Relaxed structures from a DFT study of N2 on Se's site in free-standing monolayer 2H-MoSe2

They can include metastable forms and reference structures, such as a clean host or a free molecule. Learned potentials proposed many of the starting structures, and made any amorphous part.

A slab (Mo36N2Se71, net moment 2 μB), relaxed in HSE06:
109
Lattice="19.6876 0 0 -9.8438 17.05 0 0 0 19" pbc="T T F"
Se 0.001 1.894 7.435
Se 3.285 1.897 7.535
Se 16.403 1.897 7.532
Se -1.644 4.738 7.532
Se 1.645 4.737 7.534
Se -8.203 16.099 7.535
Se 8.205 16.098 7.534
Se 6.562 1.896 7.573
Se 9.844 1.896 7.58
Se 13.126 1.896 7.571
Se 4.923 4.736 7.567
Se 8.204 4.736 7.581
Se 11.484 4.737 7.579
Se 14.765 4.737 7.564
Se -3.282 7.576 7.571
Se 0.001 7.582 7.56
Se 3.283 7.575 7.573
Se 6.564 7.578 7.581
Se 9.844 7.578 7.583
Se 13.125 7.578 7.58
Se -4.923 10.419 7.58
Se -1.641 10.42 7.576
Se 1.643 10.42 7.576
Se 4.924 10.418 7.58
Se 8.204 10.418 7.581
Se 11.485 10.419 7.581
Se -6.564 13.261 7.573
Se -3.281 13.26 7.577
Se 0 13.261 7.578
Se 3.282 13.259 7.576
Se 6.566 13.26 7.572
Se 9.845 13.26 7.567
Se -4.917 16.1 7.562
Se -1.64 16.103 7.577
Se 1.64 16.103 7.576
Se 4.918 16.1 7.56
Mo 0 0.051 9.144
Mo -1.597 2.816 9.141
Mo 1.596 2.816 9.144
Mo 3.27 0.007 9.193
Mo 6.556 0.002 9.221
Mo 9.844 0.001 9.227
Mo 13.132 0.002 9.219
Mo 16.419 0.007 9.191
Mo 4.905 2.841 9.211
Mo 8.199 2.842 9.228
Mo 11.489 2.842 9.227
Mo 14.784 2.841 9.208
Mo -3.272 5.668 9.209
Mo 0 5.669 9.191
Mo 3.272 5.668 9.211
Mo 6.558 5.68 9.227
Mo 9.844 5.682 9.232
Mo 13.13 5.681 9.225
Mo -4.919 8.521 9.227
Mo -1.638 8.518 9.219
Mo 1.639 8.518 9.22
Mo 4.92 8.521 9.228
Mo 8.203 8.525 9.232
Mo 11.485 8.525 9.232
Mo -6.564 11.37 9.228
Mo -3.282 11.366 9.228
Mo 0.001 11.364 9.226
Mo 3.283 11.366 9.228
Mo 6.566 11.37 9.228
Mo 9.844 11.372 9.227
Mo -8.211 14.224 9.211
Mo -4.926 14.213 9.221
Mo -1.642 14.209 9.227
Mo 1.643 14.209 9.226
Mo 4.927 14.213 9.219
Mo 8.212 14.224 9.21
N 0 1.895 10.36
Se 3.223 1.898 10.836
Se 16.464 1.898 10.834
Se -1.615 4.684 10.834
Se 1.614 4.684 10.835
Se -8.235 16.152 10.836
Se 8.235 16.152 10.835
Se 6.543 1.896 10.869
Se 9.845 1.895 10.877
Se 13.146 1.896 10.867
Se 4.907 4.727 10.869
Se 8.199 4.734 10.879
Se 11.491 4.734 10.878
Se 14.782 4.727 10.866
Se -3.272 7.559 10.867
Se 0 7.553 10.86
Se 3.273 7.559 10.868
Se 6.559 7.574 10.88
Se 9.845 7.577 10.882
Se 13.13 7.574 10.879
Se -4.922 10.418 10.877
Se -1.64 10.412 10.874
Se 1.641 10.412 10.874
Se 4.923 10.419 10.877
Se 8.204 10.425 10.88
Se 11.484 10.425 10.88
Se -6.574 13.277 10.869
Se -3.287 13.265 10.875
Se 0.001 13.261 10.876
Se 3.288 13.265 10.874
Se 6.574 13.278 10.868
Se 9.844 13.279 10.868
Se -4.942 16.115 10.861
Se -1.646 16.106 10.874
Se 1.648 16.106 10.873
Se 4.943 16.115 10.859
N -0.004 1.896 11.565

A slab (Mo36N2Se71), relaxed in HSE06:
109
Lattice="19.6876 0 0 -9.8438 17.05 0 0 0 19" pbc="T T F"
Se 0.008 1.898 7.402
Se 3.325 1.876 7.381
Se 6.581 1.891 7.441
Se 16.413 1.898 7.448
Se 4.931 4.741 7.434
Se 1.647 4.783 7.381
Se 3.287 7.595 7.441
Se -8.22 16.103 7.45
Se 8.21 16.106 7.448
Se 9.853 1.894 7.459
Se 13.131 1.896 7.461
Se -1.649 4.721 7.451
Se 8.213 4.738 7.453
Se 11.492 4.738 7.464
Se 14.77 4.737 7.465
Se -3.281 7.571 7.472
Se -0.006 7.582 7.455
Se 6.57 7.585 7.453
Se 9.851 7.581 7.465
Se 13.129 7.579 7.471
Se -4.922 10.419 7.475
Se -1.643 10.42 7.468
Se 1.64 10.424 7.459
Se 4.926 10.427 7.459
Se 8.209 10.424 7.464
Se 11.488 10.422 7.471
Se -6.569 13.264 7.472
Se -3.282 13.258 7.468
Se 0 13.261 7.465
Se 3.283 13.264 7.461
Se 6.567 13.265 7.461
Se 9.847 13.264 7.465
Se -4.921 16.094 7.454
Se -1.636 16.099 7.459
Se 1.644 16.103 7.461
Se 4.925 16.104 7.457
Mo 1.685 2.866 8.966
Mo -0.005 0.034 9.089
Mo 3.266 0.004 9.085
Mo 6.563 0.004 9.1
Mo 9.846 0.001 9.11
Mo 13.131 0.001 9.11
Mo 16.416 0.005 9.1
Mo -1.614 2.819 9.09
Mo 4.925 2.836 9.073
Mo 8.207 2.842 9.102
Mo 11.49 2.842 9.112
Mo 14.773 2.842 9.11
Mo -3.272 5.667 9.118
Mo -0.005 5.667 9.086
Mo 3.278 5.688 9.073
Mo 6.566 5.685 9.095
Mo 9.847 5.684 9.111
Mo 13.13 5.683 9.118
Mo -4.919 8.521 9.123
Mo -1.639 8.522 9.115
Mo 1.644 8.523 9.101
Mo 4.924 8.527 9.102
Mo 8.206 8.527 9.111
Mo 11.487 8.526 9.12
Mo -6.564 11.37 9.123
Mo -3.28 11.367 9.121
Mo 0.001 11.366 9.114
Mo 3.283 11.368 9.11
Mo 6.566 11.371 9.112
Mo 9.846 11.371 9.118
Mo -8.212 14.224 9.118
Mo -4.923 14.211 9.115
Mo -1.641 14.209 9.114
Mo 1.643 14.209 9.112
Mo 4.926 14.212 9.11
Mo 8.207 14.214 9.11
N -0.22 1.772 10.493
Se 3.24 1.912 10.703
Se 6.551 1.901 10.744
Se 16.422 1.898 10.75
Se 1.636 4.69 10.703
Se 4.912 4.73 10.725
Se 0.008 7.558 10.747
Se 3.282 7.564 10.744
Se -4.934 16.119 10.747
Se 8.215 16.115 10.749
Se 9.843 1.896 10.758
Se 13.131 1.894 10.76
Se -1.612 4.704 10.752
Se 8.198 4.736 10.753
Se 11.485 4.735 10.764
Se 14.771 4.73 10.768
Se -3.272 7.567 10.767
Se 6.56 7.573 10.753
Se 9.842 7.577 10.764
Se 13.127 7.575 10.771
Se -4.921 10.42 10.772
Se -1.636 10.416 10.767
Se 1.644 10.412 10.758
Se 4.923 10.417 10.758
Se 8.202 10.42 10.764
Se 11.484 10.422 10.771
Se -6.567 13.274 10.767
Se -3.282 13.267 10.767
Se 0.002 13.262 10.763
Se 3.285 13.262 10.761
Se 6.566 13.266 10.76
Se 9.841 13.269 10.767
Se -8.216 16.144 10.752
Se -1.644 16.109 10.758
Se 1.644 16.105 10.761
Se 4.933 16.109 10.757
N -0.037 1.872 11.619

A slab (Mo36N2Se71, charge -1, net moment 1 μB), relaxed in r2SCAN+rVV10:
109
Lattice="19.822 0 0 -9.911 17.1663 0 0 0 19" pbc="T T F"
Se 0.001 1.902 7.399
Se 3.327 1.9 7.474
Se 6.611 1.907 7.537
Se 9.911 1.906 7.547
Se 13.212 1.907 7.536
Se 16.496 1.901 7.474
Se -1.655 4.778 7.486
Se 1.655 4.772 7.492
Se 4.955 4.766 7.528
Se 8.26 4.767 7.545
Se 11.562 4.768 7.545
Se 14.866 4.767 7.525
Se -3.303 7.631 7.534
Se 0.001 7.63 7.526
Se 3.303 7.63 7.534
Se 6.606 7.63 7.546
Se 9.911 7.631 7.549
Se 13.216 7.631 7.545
Se -4.954 10.491 7.547
Se -1.65 10.49 7.544
Se 1.652 10.49 7.544
Se 4.955 10.491 7.548
Se 8.259 10.495 7.547
Se 11.564 10.494 7.546
Se -3.299 13.348 7.543
Se 0.001 13.349 7.546
Se 3.301 13.349 7.544
Se -6.604 13.353 7.536
Se 6.606 13.354 7.536
Se 9.912 13.361 7.534
Se -8.25 16.208 7.489
Se -4.945 16.207 7.524
Se -1.647 16.21 7.542
Se 1.65 16.21 7.543
Se 4.948 16.208 7.525
Se 8.254 16.21 7.493
Mo 0.009 0.047 9.11
Mo 1.644 2.809 9.086
Mo 18.179 2.822 9.076
Mo 3.302 0.014 9.156
Mo 13.218 -0.001 9.191
Mo 16.522 0.018 9.157
Mo 4.936 2.853 9.178
Mo 8.256 2.86 9.2
Mo 11.567 2.86 9.2
Mo 14.886 2.855 9.176
Mo -3.295 5.709 9.172
Mo -0.003 5.703 9.159
Mo 3.295 5.71 9.174
Mo 6.603 5.718 9.196
Mo 9.911 5.721 9.203
Mo 13.219 5.719 9.195
Mo -4.95 8.58 9.199
Mo -1.648 8.577 9.192
Mo 1.649 8.576 9.193
Mo 4.95 8.579 9.2
Mo 8.258 8.586 9.203
Mo 11.565 8.586 9.203
Mo -3.301 11.443 9.202
Mo 0.001 11.441 9.202
Mo 3.302 11.444 9.203
Mo -6.607 11.451 9.2
Mo 6.608 11.451 9.201
Mo 9.912 11.455 9.198
Mo -8.256 14.327 9.179
Mo -4.954 14.307 9.192
Mo -1.651 14.304 9.201
Mo 1.653 14.305 9.202
Mo 4.957 14.308 9.193
Mo 8.258 14.326 9.179
Mo -3.304 17.165 9.191
Mo 0.001 17.164 9.202
N -0.001 1.938 10.425
Se 3.241 1.905 10.819
Se 6.585 1.907 10.845
Se 13.239 1.908 10.845
Se 16.587 1.912 10.814
Se -1.632 4.691 10.795
Se 1.631 4.69 10.793
Se 4.935 4.757 10.839
Se 14.887 4.757 10.838
Se -3.292 7.607 10.846
Se 0 7.594 10.836
Se 3.292 7.607 10.847
Se -6.615 13.372 10.848
Se 6.617 13.372 10.849
Se 9.912 13.382 10.839
Se -4.975 16.227 10.835
Se 4.979 16.229 10.836
Se -8.285 16.271 10.812
Se 8.292 16.272 10.807
Se 9.912 1.907 10.856
Se 8.253 4.766 10.857
Se 11.57 4.766 10.856
Se 6.602 7.624 10.855
Se 9.911 7.631 10.859
Se 13.221 7.625 10.855
Se -4.954 10.49 10.856
Se -1.65 10.48 10.856
Se 1.651 10.48 10.856
Se 4.956 10.49 10.857
Se 8.261 10.5 10.857
Se 11.562 10.5 10.857
Se 0.001 13.35 10.858
Se -3.307 13.355 10.856
Se 3.309 13.355 10.856
Se -1.657 16.214 10.855
Se 1.659 16.215 10.855
N 0.003 1.865 11.601

A slab (Mo36N2Se71, charge -1, net moment 1 μB), relaxed in r2SCAN+rVV10:
109
Lattice="19.822 0 0 -9.911 17.1663 0 0 0 19" pbc="T T F"
Se 0.014 1.914 7.208
Se 16.492 1.907 7.186
Se -1.646 4.803 7.218
Se -8.225 16.2 7.22
Se 4.941 16.204 7.246
Se 8.247 16.189 7.187
Se 6.59 1.91 7.305
Se 9.903 1.907 7.289
Se 13.206 1.907 7.264
Se 1.652 4.706 7.349
Se 4.95 4.764 7.311
Se 8.252 4.766 7.302
Se 11.557 4.767 7.282
Se 14.865 4.77 7.26
Se -3.303 7.64 7.268
Se 0.009 7.625 7.283
Se 3.298 7.611 7.305
Se 6.602 7.623 7.301
Se 9.908 7.627 7.29
Se 13.214 7.631 7.279
Se -4.953 10.491 7.28
Se -1.649 10.491 7.281
Se 1.651 10.485 7.289
Se 4.952 10.483 7.289
Se 8.256 10.486 7.282
Se 11.564 10.489 7.28
Se -6.597 13.347 7.269
Se -0.003 13.349 7.283
Se 3.297 13.344 7.275
Se 6.604 13.343 7.265
Se 9.913 13.349 7.261
Se -3.301 13.353 7.282
Se -4.954 16.222 7.285
Se -1.657 16.214 7.29
Se 1.642 16.209 7.275
Se 3.251 1.937 7.35
Mo 18.159 2.851 8.787
Mo 9.897 17.161 8.789
Mo 16.529 0.006 8.867
Mo 11.568 2.858 8.936
Mo 14.882 2.851 8.902
Mo -3.298 5.722 8.906
Mo -0.014 5.717 8.932
Mo 9.913 5.721 8.948
Mo 13.218 5.718 8.929
Mo -4.952 8.582 8.934
Mo -1.651 8.582 8.933
Mo 8.259 8.585 8.948
Mo 11.565 8.584 8.939
Mo -6.606 11.447 8.935
Mo -3.303 11.444 8.938
Mo -0.001 11.444 8.941
Mo 3.302 11.445 8.942
Mo 6.607 11.449 8.936
Mo 9.91 11.449 8.93
Mo -8.256 14.31 8.907
Mo -4.956 14.306 8.935
Mo -1.652 14.304 8.942
Mo 1.651 14.304 8.935
Mo 4.955 14.306 8.917
Mo 8.259 14.324 8.903
Mo -6.617 17.157 8.935
Mo 0 17.163 8.942
Mo 3.305 17.165 8.917
Mo 4.962 2.875 8.978
Mo 8.258 2.856 8.955
Mo 3.32 5.719 8.977
Mo 6.604 5.72 8.964
Mo 1.647 8.582 8.951
Mo 4.951 8.584 8.954
Mo -3.307 17.162 8.952
Mo 1.515 2.781 9.066
Se 16.606 1.899 10.527
Se -1.653 4.694 10.539
Se -8.324 16.249 10.54
Se 8.295 16.292 10.528
Se 3.315 1.884 10.622
Se 6.615 1.897 10.618
Se 9.923 1.903 10.6
Se 13.245 1.903 10.575
Se 1.636 4.789 10.621
Se 4.96 4.771 10.637
Se 8.267 4.766 10.611
Se 11.576 4.763 10.594
Se 14.885 4.752 10.565
Se -3.299 7.612 10.584
Se -0.013 7.618 10.596
Se 3.299 7.639 10.617
Se 6.61 7.637 10.61
Se 9.917 7.632 10.601
Se 13.222 7.623 10.59
Se -4.956 10.489 10.592
Se -1.654 10.486 10.594
Se 1.649 10.494 10.602
Se 4.958 10.502 10.6
Se 8.262 10.504 10.594
Se 11.562 10.498 10.59
Se -6.619 13.363 10.585
Se -3.308 13.35 10.595
Se 0.003 13.352 10.596
Se 3.312 13.361 10.588
Se 6.62 13.379 10.575
Se 9.907 13.375 10.566
Se -4.971 16.206 10.598
Se -1.649 16.207 10.603
Se 1.665 16.214 10.589
Se 4.984 16.229 10.552
N 0.444 2.163 10.756
N 0.124 1.978 11.814

A slab (Mo36N2Se71, charge -1, net moment 1 μB), relaxed in r2SCAN+rVV10:
109
Lattice="19.822 0 0 -9.911 17.1663 0 0 0 19" pbc="T T F"
Se 0.001 1.973 7.578
Se 3.292 1.894 7.722
Se 16.531 1.894 7.723
Se -1.669 4.829 7.669
Se 1.67 4.83 7.669
Se 4.954 4.765 7.74
Se 14.869 4.764 7.74
Se 6.605 7.621 7.75
Se 13.218 7.621 7.75
Se -3.309 7.657 7.724
Se 0 7.68 7.705
Se 3.31 7.657 7.724
Se -4.952 10.498 7.748
Se -1.653 10.522 7.739
Se 1.654 10.522 7.739
Se 4.953 10.498 7.748
Se -6.603 13.345 7.745
Se 6.604 13.345 7.744
Se 6.59 1.905 7.768
Se 9.912 1.907 7.77
Se 13.234 1.904 7.768
Se 8.258 4.757 7.761
Se 11.565 4.757 7.761
Se 9.912 7.616 7.758
Se 8.249 10.471 7.761
Se 11.574 10.471 7.761
Se 9.912 13.297 7.755
Se -3.314 13.372 7.766
Se 0 13.377 7.757
Se 3.314 13.372 7.766
Se -5 16.22 7.772
Se -1.664 16.225 7.769
Se 1.665 16.225 7.769
Se 5 16.22 7.772
Se -8.379 16.22 7.869
Se 8.379 16.22 7.869
Mo -1.611 2.925 9.297
Mo 1.612 2.926 9.297
Mo 0 5.754 9.335
Mo 3.267 0.014 9.43
Mo 6.583 0.001 9.424
Mo 9.911 0.005 9.425
Mo 13.24 0.001 9.424
Mo 16.555 0.014 9.43
Mo 4.914 2.864 9.403
Mo 8.249 2.857 9.422
Mo 11.574 2.857 9.422
Mo 14.909 2.864 9.403
Mo -3.293 5.746 9.373
Mo 3.294 5.746 9.373
Mo 6.597 5.715 9.406
Mo 9.912 5.711 9.416
Mo 13.226 5.715 9.406
Mo -4.948 8.585 9.399
Mo -1.651 8.603 9.38
Mo 1.652 8.603 9.38
Mo 4.949 8.585 9.399
Mo 8.253 8.564 9.411
Mo 11.57 8.564 9.411
Mo -6.59 11.442 9.414
Mo 6.591 11.442 9.413
Mo 9.912 11.406 9.416
Mo -3.303 11.452 9.407
Mo 0 11.461 9.402
Mo 3.304 11.452 9.407
Mo 8.264 14.182 9.432
Mo 11.558 14.182 9.432
Mo -4.976 14.309 9.424
Mo -1.654 14.316 9.419
Mo 1.655 14.317 9.419
Mo 4.977 14.309 9.424
Mo 0 0.322 9.54
N 0.001 2.169 10.406
Se 3.199 1.943 11.039
Se 16.624 1.942 11.039
Se -1.622 4.779 11.003
Se 1.623 4.779 11.002
Se 4.923 4.775 11.05
Se 14.9 4.775 11.05
Se -3.288 7.636 11.044
Se 0.001 7.635 11.023
Se 3.289 7.636 11.044
Se 6.568 1.915 11.069
Se 9.912 1.91 11.078
Se 13.255 1.915 11.068
Se 8.248 4.766 11.071
Se 11.575 4.766 11.071
Se 6.593 7.621 11.062
Se 9.911 7.619 11.068
Se 13.23 7.621 11.062
Se -4.944 10.484 11.065
Se -1.647 10.496 11.054
Se 1.648 10.496 11.054
Se 4.945 10.484 11.065
Se 8.247 10.466 11.068
Se 11.576 10.465 11.068
Se -6.595 13.326 11.101
Se 6.596 13.326 11.101
Se 9.911 13.282 11.096
Se -3.309 13.358 11.069
Se 0 13.359 11.071
Se 3.31 13.358 11.069
Se -8.312 16.164 11.051
Se -4.995 16.224 11.081
Se -1.664 16.221 11.077
Se 1.665 16.221 11.077
Se 4.995 16.224 11.081
Se 8.313 16.163 11.051
N 0.001 1.416 11.422

A slab (Mo36N2Se71, charge -1, net moment 3 μB), relaxed in r2SCAN+rVV10:
109
Lattice="19.822 0 0 -9.911 17.1663 0 0 0 19" pbc="T T F"
Se 0.001 1.908 7.431
Se 3.309 1.91 7.533
Se 16.515 1.91 7.533
Se -1.657 4.772 7.533
Se 1.658 4.772 7.533
Se -8.258 16.206 7.536
Se 8.26 16.206 7.536
Se 6.608 1.909 7.577
Se 9.912 1.909 7.586
Se 13.215 1.909 7.577
Se 4.957 4.77 7.572
Se 8.26 4.768 7.587
Se 11.563 4.768 7.587
Se 14.866 4.77 7.572
Se -3.304 7.629 7.576
Se 0.001 7.635 7.565
Se 3.305 7.629 7.576
Se 6.609 7.629 7.587
Se 9.912 7.629 7.59
Se 13.214 7.629 7.587
Se -4.956 10.49 7.586
Se -1.652 10.492 7.582
Se 1.654 10.491 7.582
Se 4.957 10.49 7.586
Se 8.259 10.488 7.587
Se 11.564 10.488 7.587
Se -6.609 13.35 7.577
Se 6.61 13.35 7.577
Se 9.912 13.349 7.571
Se -3.302 13.35 7.582
Se 0.001 13.353 7.584
Se 3.303 13.35 7.582
Se -4.951 16.211 7.565
Se -1.65 16.213 7.582
Se 1.652 16.213 7.582
Se 4.952 16.211 7.565
Mo 0.001 0.052 9.146
Mo -1.608 2.837 9.144
Mo 1.609 2.837 9.144
Mo 3.29 0.01 9.198
Mo 6.601 0.001 9.229
Mo 9.912 0.001 9.239
Mo 13.222 0.001 9.23
Mo 16.533 0.01 9.198
Mo 4.938 2.858 9.219
Mo 8.255 2.86 9.239
Mo 11.568 2.86 9.239
Mo 14.886 2.858 9.219
Mo -3.291 5.71 9.218
Mo 0.001 5.705 9.197
Mo 3.292 5.709 9.218
Mo 6.603 5.719 9.237
Mo 9.912 5.721 9.244
Mo 13.22 5.719 9.237
Mo -4.951 8.579 9.239
Mo -1.65 8.577 9.229
Mo 1.652 8.577 9.229
Mo 4.953 8.578 9.239
Mo 8.26 8.583 9.244
Mo 11.564 8.583 9.244
Mo -6.609 11.448 9.239
Mo -3.303 11.444 9.238
Mo 0.001 11.443 9.237
Mo 3.305 11.444 9.238
Mo 6.61 11.448 9.239
Mo 9.912 11.449 9.237
Mo -8.266 14.319 9.219
Mo -4.96 14.309 9.229
Mo -1.652 14.306 9.237
Mo 1.654 14.306 9.237
Mo 4.961 14.309 9.229
Mo 8.267 14.319 9.219
N 0.001 1.913 10.358
Se 3.24 1.911 10.847
Se 16.584 1.911 10.847
Se -1.623 4.712 10.845
Se 1.624 4.711 10.846
Se -8.293 16.264 10.845
Se 8.294 16.264 10.846
Se 6.587 1.908 10.883
Se 9.912 1.908 10.893
Se 13.237 1.908 10.883
Se 4.938 4.759 10.88
Se 8.253 4.765 10.895
Se 11.57 4.765 10.895
Se 14.886 4.759 10.88
Se -3.292 7.611 10.883
Se 0.001 7.603 10.872
Se 3.294 7.61 10.884
Se 6.603 7.625 10.895
Se 9.912 7.629 10.899
Se 13.22 7.625 10.895
Se -4.955 10.491 10.893
Se -1.651 10.482 10.889
Se 1.652 10.482 10.889
Se 4.956 10.491 10.893
Se 8.26 10.496 10.895
Se 11.563 10.496 10.895
Se -6.618 13.368 10.884
Se -3.309 13.356 10.889
Se 0.001 13.352 10.892
Se 3.31 13.356 10.889
Se 6.62 13.368 10.884
Se 9.912 13.371 10.882
Se -4.979 16.227 10.872
Se -1.659 16.216 10.89
Se 1.66 16.216 10.89
Se 4.981 16.227 10.873
N 0.001 1.909 11.569

A slab (Mo36N2Se71, charge -1, net moment 1 μB), relaxed in HSE06:
109
Lattice="19.6876 0 0 -9.8438 17.05 0 0 0 19" pbc="T T F"
Se 16.375 1.891 7.144
Se 8.185 16.077 7.145
Se 0.012 1.901 7.181
Se 9.834 1.894 7.247
Se 13.113 1.894 7.22
Se 11.478 4.735 7.238
Se 14.764 4.739 7.217
Se -1.631 4.775 7.18
Se -3.279 7.589 7.225
Se 0.012 7.57 7.247
Se 9.841 7.576 7.247
Se 13.125 7.58 7.235
Se -4.919 10.421 7.236
Se -1.637 10.42 7.239
Se 1.64 10.411 7.25
Se 4.917 10.41 7.247
Se 8.2 10.414 7.239
Se 11.486 10.418 7.235
Se -6.551 13.257 7.226
Se -3.279 13.264 7.239
Se -0.004 13.258 7.241
Se 3.272 13.251 7.233
Se 6.557 13.251 7.221
Se 9.846 13.258 7.218
Se -8.164 16.092 7.181
Se -4.922 16.117 7.248
Se -1.648 16.106 7.25
Se 1.628 16.099 7.233
Se 4.904 16.092 7.203
Se 3.211 1.938 7.338
Se 6.542 1.9 7.268
Se 1.643 4.653 7.337
Se 4.919 4.734 7.276
Se 8.196 4.734 7.262
Se 3.276 7.556 7.268
Se 6.558 7.572 7.262
Mo 18.028 2.834 8.741
Mo 9.828 17.036 8.742
Mo 16.409 0.001 8.819
Mo 8.203 2.837 8.908
Mo 11.488 2.839 8.885
Mo 14.776 2.832 8.85
Mo 4.936 2.864 8.94
Mo -3.278 5.685 8.857
Mo -0.01 5.682 8.894
Mo 3.308 5.683 8.94
Mo 6.563 5.683 8.919
Mo 9.847 5.683 8.898
Mo 13.128 5.68 8.877
Mo -4.918 8.525 8.883
Mo -1.639 8.524 8.886
Mo 1.637 8.522 8.906
Mo 4.919 8.526 8.908
Mo 8.205 8.528 8.898
Mo 11.487 8.526 8.888
Mo -6.56 11.369 8.883
Mo -3.28 11.367 8.887
Mo -0.001 11.366 8.893
Mo 3.279 11.366 8.893
Mo 6.562 11.37 8.885
Mo 9.843 11.37 8.878
Mo -8.2 14.21 8.857
Mo -4.922 14.209 8.886
Mo -1.641 14.207 8.893
Mo 1.638 14.207 8.885
Mo 4.919 14.207 8.867
Mo 8.2 14.222 8.851
Mo -6.569 17.042 8.895
Mo -3.285 17.047 8.907
Mo -0.001 17.048 8.893
Mo 3.279 17.048 8.867
Mo 1.486 2.752 9.053
Se 9.857 1.89 10.544
Se 13.152 1.89 10.517
Se 16.483 1.885 10.47
Se -1.649 4.667 10.487
Se 11.499 4.732 10.536
Se 14.782 4.721 10.507
Se -3.279 7.562 10.526
Se -0.014 7.571 10.546
Se 9.852 7.582 10.543
Se 13.132 7.572 10.531
Se -4.923 10.418 10.533
Se -1.644 10.416 10.538
Se 1.638 10.424 10.547
Se 4.926 10.432 10.544
Se 8.207 10.433 10.537
Se 11.484 10.427 10.531
Se -6.575 13.271 10.527
Se -3.285 13.259 10.538
Se 0.002 13.262 10.54
Se 3.288 13.27 10.532
Se 6.573 13.286 10.517
Se 9.839 13.282 10.507
Se -8.267 16.13 10.488
Se -4.934 16.093 10.547
Se -1.637 16.097 10.547
Se 1.652 16.104 10.532
Se 4.945 16.116 10.496
Se 8.233 16.173 10.471
Se 3.305 1.867 10.58
Se 6.576 1.885 10.569
Se 4.936 4.744 10.592
Se 8.217 4.735 10.556
Se 1.629 4.77 10.579
Se 3.28 7.593 10.568
Se 6.569 7.589 10.556
N 0.472 2.167 10.822
N 0.133 1.972 11.856

A slab (Mo36N2Se71, charge -2), relaxed in r2SCAN+rVV10:
109
Lattice="19.822 0 0 -9.911 17.1663 0 0 0 19" pbc="T T F"
Se -0.012 1.9 7.127
Se 13.211 1.907 7.236
Se 16.509 1.919 7.172
Se -1.662 4.828 7.159
Se 14.859 4.772 7.228
Se -3.306 7.645 7.237
Se 0.012 7.628 7.242
Se 13.211 7.63 7.25
Se -4.953 10.492 7.248
Se -1.645 10.496 7.245
Se 11.562 10.486 7.25
Se -6.595 13.342 7.238
Se 6.606 13.347 7.236
Se 9.912 13.343 7.229
Se -3.296 13.354 7.246
Se 3.306 13.352 7.249
Se -8.212 16.173 7.161
Se -4.95 16.222 7.244
Se 1.654 16.213 7.249
Se 4.962 16.215 7.225
Se 8.267 16.197 7.172
Se 6.587 1.903 7.266
Se 9.905 1.905 7.261
Se 3.217 1.951 7.342
Se 1.646 4.669 7.343
Se 4.935 4.755 7.287
Se 8.242 4.76 7.277
Se 11.553 4.764 7.256
Se 3.291 7.613 7.265
Se 6.592 7.618 7.276
Se 9.901 7.623 7.264
Se 1.656 10.492 7.258
Se 4.951 10.485 7.261
Se 8.252 10.484 7.256
Se 0.006 13.354 7.251
Se -1.648 16.214 7.258
Mo -1.621 2.928 8.741
Mo -9.836 17.159 8.742
Mo 16.55 0.017 8.845
Mo 13.228 0.002 8.893
Mo 8.254 2.845 8.926
Mo 4.973 2.864 8.944
Mo 11.57 2.854 8.908
Mo 14.88 2.858 8.869
Mo -3.299 5.723 8.873
Mo -0.051 5.722 8.887
Mo 3.316 5.735 8.943
Mo 6.593 5.713 8.937
Mo 9.907 5.716 8.92
Mo 13.215 5.72 8.899
Mo -4.954 8.585 8.902
Mo -1.647 8.589 8.896
Mo 1.648 8.586 8.915
Mo 4.939 8.586 8.926
Mo 8.253 8.582 8.92
Mo 11.561 8.582 8.91
Mo -6.605 11.444 8.902
Mo -3.299 11.446 8.903
Mo 0.002 11.449 8.908
Mo 9.91 11.445 8.9
Mo 3.305 11.452 8.913
Mo 6.606 11.453 8.908
Mo -8.256 14.308 8.875
Mo -4.948 14.305 8.898
Mo -1.646 14.303 8.908
Mo 1.658 14.308 8.906
Mo 4.964 14.314 8.893
Mo 8.265 14.317 8.87
Mo -6.632 17.122 8.889
Mo -3.302 17.16 8.916
Mo 0.008 17.162 8.913
Mo 1.361 2.691 9.074
Se 13.251 1.906 10.549
Se 16.636 1.936 10.471
Se -1.649 4.717 10.53
Se 14.884 4.755 10.534
Se -3.296 7.617 10.546
Se -6.614 13.363 10.548
Se 6.625 13.383 10.55
Se 9.908 13.372 10.536
Se -8.301 16.241 10.53
Se 5.004 16.239 10.528
Se 8.345 16.299 10.471
Se 3.269 1.877 10.573
Se 6.609 1.887 10.593
Se 9.923 1.9 10.571
Se 1.608 4.752 10.571
Se 4.937 4.757 10.603
Se 8.258 4.758 10.58
Se 11.573 4.761 10.564
Se -0.013 7.615 10.556
Se 3.287 7.64 10.592
Se 6.598 7.632 10.58
Se 9.911 7.628 10.571
Se 13.221 7.625 10.559
Se -4.952 10.491 10.558
Se -1.651 10.489 10.559
Se 1.65 10.498 10.568
Se 4.956 10.503 10.571
Se 8.259 10.501 10.564
Se 11.562 10.497 10.56
Se -3.304 13.352 10.559
Se 0.007 13.354 10.564
Se 3.318 13.367 10.561
Se -4.974 16.207 10.557
Se -1.646 16.206 10.569
Se 1.673 16.216 10.561
N 0.372 2.119 10.818
N 0.046 1.929 11.873
